Relaxed structures: amorphous Ga39Sn39In22 oxide

A learned potential made each cell by melting and quenching, and DFT then relaxed it at 0 K.

A cell of the glass, with its volume free (Ga14In8O61Sn14), relaxed in r2SCAN+rVV10:
97
Lattice="10.6428 0 0 0 10.6428 0 0 0 10.6428" pbc="T T T"
O 2.986 4.108 0.021
Sn 0.651 5.711 0.249
Ga 6.202 9.217 0.182
O 10.291 3.742 0.482
Ga 4.803 4.762 0.508
O 5.313 2.941 0.595
In 8.248 4.8 0.556
Ga 0.347 0.062 0.716
O 9.165 10.158 0.705
O 4.493 8.627 0.781
O 6.246 0.385 0.878
In 2.958 2.177 0.993
O 6.459 5.542 1.25
O 7.954 2.823 1.32
O 9.572 6.141 1.455
O 1.88 9.783 1.523
Ga 9.674 2.683 1.976
O 6.923 8.74 1.962
O 1.445 5.799 2.098
O 4.212 5.166 2.227
O 10.541 1.133 2.446
In 6.295 2.015 2.405
Ga 8.475 9.807 2.386
O 1.775 2.96 2.557
O 4.205 1.605 2.719
Sn 5.075 8.479 2.802
Ga 5.891 5.387 3.014
O 3.265 7.877 3.234
O 9.973 9.049 3.207
O 7.713 0.599 3.337
Sn 2.623 4.646 3.279
Sn 1.564 8.924 3.331
In 10.342 5.78 3.359
O 9.445 3.8 3.482
O 6.407 3.838 3.806
Ga 1.074 1.714 3.895
O 5.888 6.978 3.985
O 2.045 0.063 4.104
O 5.121 9.958 4.142
O 0.85 7.428 4.395
O 1.164 4.82 4.574
Sn 3.827 0.898 4.679
O 3.998 4.934 4.83
O 8.877 6.398 4.751
O 2.55 2.431 5.047
O 7.821 8.738 5.043
Sn 6.892 10.599 5.036
O 5.663 1.68 5.099
Sn 9.79 8.224 5.167
Ga 9.225 3.475 5.263
O 10.527 2.069 5.425
Ga 7.226 6.927 5.451
Sn 5.666 3.658 5.717
O 0.086 9.83 5.829
Sn 3.998 6.538 6.131
O 3.223 8.38 6.121
O 8.148 0.848 6.346
O 7.667 3.516 6.295
In 1.534 3.838 6.312
O 5.973 5.693 6.291
O 10.118 4.46 6.596
O 3.703 0.341 6.726
O 6.155 9.807 6.704
Sn 10.052 0.697 6.987
O 0.007 7.496 7.005
O 2.611 5.551 7.164
O 8.047 6.885 7.288
In 1.501 8.906 7.317
O 4.713 3.286 7.395
Ga 4.512 9.345 7.459
O 5.032 7.519 7.701
O 1.121 0.279 7.891
Sn 9.825 5.911 7.903
Ga 7.267 10.625 7.945
Ga 2.742 1.118 8.111
O 1.948 2.82 8.117
Ga 8.072 3.15 8.077
O 9.704 2.279 8.337
O 8.968 10.033 8.289
O 6.988 1.783 8.64
Sn 6.539 6.51 8.561
In 3.419 4.384 8.656
O 3.09 9.286 8.736
O 0.592 4.776 9.03
O 8.007 4.788 9.01
O 5.808 10.129 9.139
O 5.148 5.4 9.443
Ga 0.434 2.915 9.476
O 3.652 1.286 9.742
O 9.853 6.758 9.691
In 9.278 8.696 9.83
O 7.217 7.908 9.886
Sn 5.603 1.409 9.972
O 0.675 9.273 10.027
O 2.217 6.781 10.234
O 1.135 1.553 10.575
Sn 2.577 8.657 10.561

A cell of the glass, with its volume free (Ga14In8O61Sn14), relaxed in r2SCAN+rVV10:
97
Lattice="10.6499 0 0 0 10.6499 0 0 0 10.6499" pbc="T T T"
Ga 6.13 9.226 0.03
In 0.814 1.856 0.077
O 9.963 9.604 0.118
Ga 3.455 4.073 0.161
Sn 8.696 4.206 0.178
O 5.176 7.187 0.417
Sn 3.094 7.09 0.667
O 1.122 7.637 0.736
O 7.359 2.663 0.783
O 7.255 5.532 0.772
Ga 3.959 1.005 1.256
Ga 10.365 6.618 1.332
O 5.321 10.39 1.438
O 4.201 2.825 1.542
O 2.862 5.197 1.519
O 7.218 8.549 1.461
O 2.16 0.892 1.597
O 10.286 1.422 1.813
Ga 9.532 9.711 1.936
O 9.366 3.904 2.129
Sn 6.498 6.741 2.15
O 8.082 0.203 2.376
Sn 8.451 2.138 2.457
O 9.612 7.909 2.466
O 3.064 7.814 2.57
O 0.611 5.987 2.834
O 5.11 5.576 2.995
Sn 6.493 9.84 3.085
O 0.377 9.891 3.126
In 3.504 4.082 3.155
Ga 0.105 4.359 3.337
Sn 1.069 1.103 3.358
In 1.184 8.001 3.431
O 5.62 8.134 3.433
O 1.466 3.121 3.524
O 7.862 6.075 3.487
O 7.167 2.763 3.879
Sn 4.117 7.039 4.125
O 5.239 0.341 4.195
O 8.011 9.229 4.421
O 9.952 1.469 4.587
In 8.964 7.396 4.591
O 2.448 0.791 4.849
O 4.092 2.972 4.8
O 9.759 4.296 4.873
In 7.547 4.632 4.9
O 3.112 5.46 4.851
O 2.84 8.455 5.101
O 0.25 7.402 5.23
Sn 5.838 2.016 5.304
O 5.491 6.545 5.523
Sn 3.833 10.153 5.671
In 9.005 10.489 5.78
Ga 10.255 2.828 5.879
Ga 2.878 2.327 6.105
O 7.287 0.989 6.209
O 6.09 3.871 6.193
O 0.365 9.881 6.227
O 8.166 6.174 6.358
O 5.441 9.287 6.431
Sn 4.438 5.108 6.463
O 4.397 1.236 6.715
O 1.108 2.145 6.816
Sn 1.333 8.15 6.768
In 6.543 7.596 7.043
O 8.893 3.193 7.063
O 8.109 9.074 7.18
O 3.092 3.888 7.289
O 2.437 6.644 7.351
O 2.643 9.915 7.444
Ga 0.824 0.414 7.606
Ga 8.946 5.028 7.633
O 0.078 5.182 7.637
In 6.366 10.64 7.857
O 9.574 0.515 7.989
O 5.301 6.141 8.001
Ga 8.621 2.029 8.504
Sn 1.798 5.022 8.468
O 0.192 8.409 8.586
O 6.798 1.903 8.709
O 7.789 4.66 9.03
Sn 8.889 9.012 9.044
O 5.139 9.435 9.093
O 7.408 7.497 9.167
Ga 3.49 10.289 9.168
O 1.449 0.323 9.41
Sn 6.202 5.857 9.715
O 3.086 5.797 9.759
O 7.493 10.212 9.77
O 9.691 2.694 9.881
O 1.931 3.43 9.9
O 4.275 1.232 10.036
O 5.159 4.085 10.001
Ga 5.876 2.386 10.214
Ga 1.031 9.096 10.183
O 2.878 8.982 10.361
O 10.036 5.616 10.554

A cell of the glass, with its volume free (Ga14In8O61Sn14), relaxed in r2SCAN+rVV10:
97
Lattice="10.626 0 0 0 10.626 0 0 0 10.626" pbc="T T T"
O 9.547 8.43 0.133
In 3.627 6.821 0.186
O 10.474 5.725 0.31
Sn 6.822 4.441 0.36
Ga 0.727 9.498 0.388
O 2.409 0.06 0.504
O 0.782 2.802 0.543
O 4.871 1.404 0.812
O 8.334 0.41 1.042
In 3.888 3.332 1.132
Ga 9.214 6.86 1.135
In 9.672 2.073 1.216
O 7.479 6.222 1.414
O 6.902 8.909 1.361
O 8.087 3.332 1.539
O 1.861 7.339 1.559
O 2.891 5.031 1.759
Ga 1.036 5.612 1.763
O 4.577 7.197 1.903
Sn 3.678 0.361 2.022
O 5.667 4.003 2.007
O 0.574 9.592 2.203
Ga 6.311 7.318 2.427
O 2.897 2.137 2.605
Sn 7.258 10.415 2.71
O 10.121 6.651 2.752
O 0.456 4.266 2.997
O 5.372 0.232 3.122
Ga 6.958 3.206 3.154
Ga 3.836 5.863 3.177
Ga 1.796 8.31 3.161
O 3.139 9.6 3.334
O 10.337 1.53 3.358
Ga 10.488 10.306 3.735
O 7.567 1.497 3.821
Sn 1.614 2.91 3.937
O 5.546 6.07 3.879
O 6.396 8.569 3.899
O 8.745 9.597 3.908
O 8.421 3.826 4.19
Sn 9.761 5.314 4.242
O 2.899 7.09 4.287
O 2.911 4.42 4.472
O 0.766 8.971 4.645
O 8.082 6.348 4.745
Ga 9.173 2.172 4.768
O 5.827 3.571 4.769
In 4.68 9.603 4.773
O 1.625 1.416 5.186
Sn 7.881 8.276 5.272
O 0.484 6.25 5.393
O 10.498 3.505 5.509
O 4.489 0.86 5.646
Sn 6.179 5.41 5.621
Sn 2.479 5.851 5.863
Ga 5.513 2.295 5.995
O 9.367 0.803 6.129
Ga 0.397 8.092 6.206
O 6.76 9.683 6.312
O 6.578 7.185 6.65
O 9.252 8.062 6.747
O 4.158 8.852 6.679
In 2.825 1.376 6.798
O 4.365 5.535 6.796
O 7.435 4.667 6.984
Ga 7.746 0.372 7.057
O 6.962 1.981 7.079
O 2.057 4.368 7.237
O 1.831 7.331 7.237
O 1.003 9.799 7.251
O 4.412 2.756 7.507
Sn 0.176 3.729 7.476
O 10.162 5.565 7.927
Sn 10.396 0.587 8.002
In 8.217 6.4 8.001
Sn 5.753 8.586 7.95
O 1.219 2.018 8.108
Sn 2.7 8.996 8.17
O 9.372 2.59 8.292
Ga 7.64 3.35 8.324
O 3.299 0.271 8.516
Sn 3.763 4.421 8.522
O 8.673 10.377 8.536
O 7.265 7.888 9.142
O 6.183 10.258 9.111
O 4.222 8.063 9.185
In 0.734 6.555 9.253
In 4.991 1.351 9.366
O 8.031 4.914 9.499
O 2.516 5.625 9.549
O 6.501 2.798 9.677
O 1.524 8.406 9.722
O 3.23 2.812 9.817
O 0.191 0.388 9.983
O 4.976 5.058 10.118
Ga 1.732 1.607 10.155
Sn 7.856 9.53 10.26

A cell of the glass, with its volume free (Ga14In8O61Sn14), relaxed in r2SCAN+rVV10:
97
Lattice="10.4516 0 0 0 10.4516 0 0 0 10.4516" pbc="T T T"
O 6.187 4.732 0.067
Ga 4.876 1.131 0.298
Sn 1.766 7.13 0.449
O 9.094 2.1 0.548
Ga 2.851 3.544 0.497
O 3.702 10.161 0.604
Sn 7.583 3.424 0.689
Ga 4.956 5.852 0.773
O 10.265 6.741 1.121
O 3.7 7.171 1.131
O 0.622 0.713 1.315
O 6.099 2.028 1.461
Ga 7.512 8.017 1.532
O 1.767 5.131 1.604
O 8.654 9.673 1.584
O 6.042 9.193 1.704
O 3.26 2.012 1.827
O 1.446 8.662 1.796
O 4.185 4.432 1.852
Sn 2.412 0.018 2.102
O 5.972 6.701 2.203
O 8.255 4.523 2.284
Sn 10.172 5.165 2.392
Ga 4.629 8.088 2.499
In 7.001 0.212 2.811
O 8.481 7.216 2.873
Sn 10.152 1.446 2.994
Sn 4.746 2.811 2.987
O 0.392 3.386 3.043
O 8.2 1.844 3.128
Ga 2.941 5.27 3.051
In 10.273 8.269 3.266
O 3.9 9.574 3.333
O 1.623 1.104 3.708
In 7.165 5.894 3.824
O 3.62 6.74 3.854
O 5.47 1.289 4.002
O 6.09 3.943 4.027
O 0.537 6.149 3.979
O 9.927 10.18 4.054
O 3.305 3.845 4.315
O 1.637 8.596 4.447
O 6.663 9.474 4.621
In 7.984 2.984 4.84
In 1.383 3.209 5.04
O 8.672 4.975 5.099
Ga 1.291 10.258 5.085
O 9.951 2.195 5.194
Sn 4.79 10.201 5.151
O 9.19 7.929 5.31
O 5.961 6.216 5.49
O 3.006 0.467 5.638
Sn 2.702 7.357 5.553
In 5.051 4.315 5.936
Ga 8.039 9.203 5.895
Sn 10.068 6.262 5.972
O 4.266 8.481 6.181
O 1.092 4.85 6.408
O 8.222 0.544 6.558
O 6.837 3.011 6.562
O 0.421 10.001 6.722
O 5.142 0.853 6.865
O 1.554 2.222 6.887
O 3.579 6.002 6.865
O 1.179 7.452 6.885
Sn 10.137 1.359 7.088
Sn 5.464 7.125 7.208
Ga 3.22 1.407 7.286
O 6.998 8.503 7.319
O 3.843 3.377 7.444
O 8.939 6.172 7.632
Sn 6.808 1.206 7.892
O 9.398 3.024 7.876
In 7.883 4.411 7.892
O 5.931 5.219 7.913
Sn 2.238 4.868 8.146
Ga 1.252 9.015 8.149
O 2.741 10.37 8.304
O 0.132 1.09 9.063
Ga 5.091 3.906 9.068
O 5.168 7.924 9.063
O 6.758 2.769 9.155
Ga 6.832 8.942 9.185
O 7.994 10.441 9.181
O 5.546 0.056 9.338
O 1.04 6.012 9.312
O 2.478 8.129 9.324
Ga 3.891 9.335 9.341
O 10.329 8.743 9.461
Ga 10.176 2.943 9.615
O 1.508 3.452 9.629
In 9.468 6.678 9.569
O 3.645 5.063 9.742
O 4.095 2.523 9.882
O 8.947 4.513 9.967
O 7.674 7.612 10.195
Sn 9.626 10.427 10.419

A cell of the glass, with its volume free (Ga14In8O61Sn14), relaxed in r2SCAN+rVV10:
97
Lattice="10.7409 0 0 0 10.7409 0 0 0 10.7409" pbc="T T T"
O 10.686 1.27 0.008
Ga 8.937 0.733 0.22
O 8.006 7.325 0.163
In 6.998 3.092 0.308
In 10.07 8.674 0.407
O 1.422 9.193 0.401
Ga 5.048 10.143 0.437
Sn 1.711 0.441 0.467
O 4.682 3.107 0.761
O 4.32 8.491 0.833
O 8.194 4.782 0.985
O 5.378 5.867 1.319
O 7.905 1.611 1.466
Ga 7.223 6.316 1.555
O 10.223 6.922 1.584
O 2.6 6.842 1.7
O 9.667 10.171 1.746
O 5.337 0.243 2.046
O 1.668 0.75 2.495
Sn 4.471 7.3 2.458
O 6.464 7.843 2.645
In 4.479 2.228 2.709
Sn 0.993 6.628 2.812
O 6.38 3.13 2.88
O 0.195 4.795 3.157
Ga 8.022 1.96 3.297
O 2.925 3.599 3.328
Sn 0.006 10.659 3.289
O 9.97 1.798 3.395
O 7.882 5.823 3.428
In 1.05 2.815 3.749
O 3.999 8.87 3.673
O 0.879 8.588 3.796
Ga 5.537 10.291 3.825
O 4.952 5.919 3.988
O 7.268 0.5 4.229
O 8.682 8.738 4.327
O 4.4 0.931 4.373
Sn 6.466 4.469 4.38
O 2.302 6.419 4.394
Sn 7.18 7.473 4.519
Ga 3.448 4.87 4.623
Sn 9.521 4.895 4.573
O 8.186 3.422 4.652
Sn 2.725 8.332 5.125
O 4.894 3.626 5.216
O 10.292 10.464 5.23
Ga 10.3 8.496 5.335
O 6.202 9.064 5.286
O 1.628 1.548 5.396
O 10.042 6.563 5.48
O 0.034 3.688 5.576
Ga 3.326 1.02 5.841
Sn 8.052 10.24 5.849
O 7.182 5.864 5.855
O 2.822 4.431 6.383
O 4.035 7.549 6.41
O 3.226 9.98 6.39
O 1.157 8.342 6.504
In 0.08 1.223 6.859
O 8.74 1.158 6.865
O 9.136 8.763 6.903
Ga 1.068 4.208 6.997
Sn 4.573 3.555 7.229
O 6.546 10.653 7.237
O 4.024 1.674 7.394
O 6.646 3.407 7.384
In 5.179 9.016 7.541
O 4.947 5.494 7.618
In 10.087 7.016 7.663
O 1.059 5.832 7.784
Ga 1.95 9.537 7.786
In 3.039 6.425 7.861
Sn 6.904 5.539 7.977
O 0.586 2.854 8.107
Sn 7.206 1.602 8.172
O 6.759 7.595 8.186
O 0.943 0.097 8.385
O 8.833 5.497 8.518
O 3.066 8.495 8.805
O 3.702 3.699 9.071
Ga 7.385 8.586 9.648
O 5.864 9.586 9.643
O 5.831 1.729 9.659
O 8.436 2.116 9.657
O 10.504 7.311 9.666
O 6.343 4.785 9.809
Ga 3.974 2.024 9.903
Ga 0.58 2.864 9.941
O 3.176 6.241 9.965
O 8.699 9.863 10.001
O 3.576 0.242 10.434
Sn 4.482 4.897 10.529
Sn 9.557 5.711 10.549
O 2.217 2.316 10.671
O 0.24 4.429 10.713
Ga 2.782 7.952 10.672
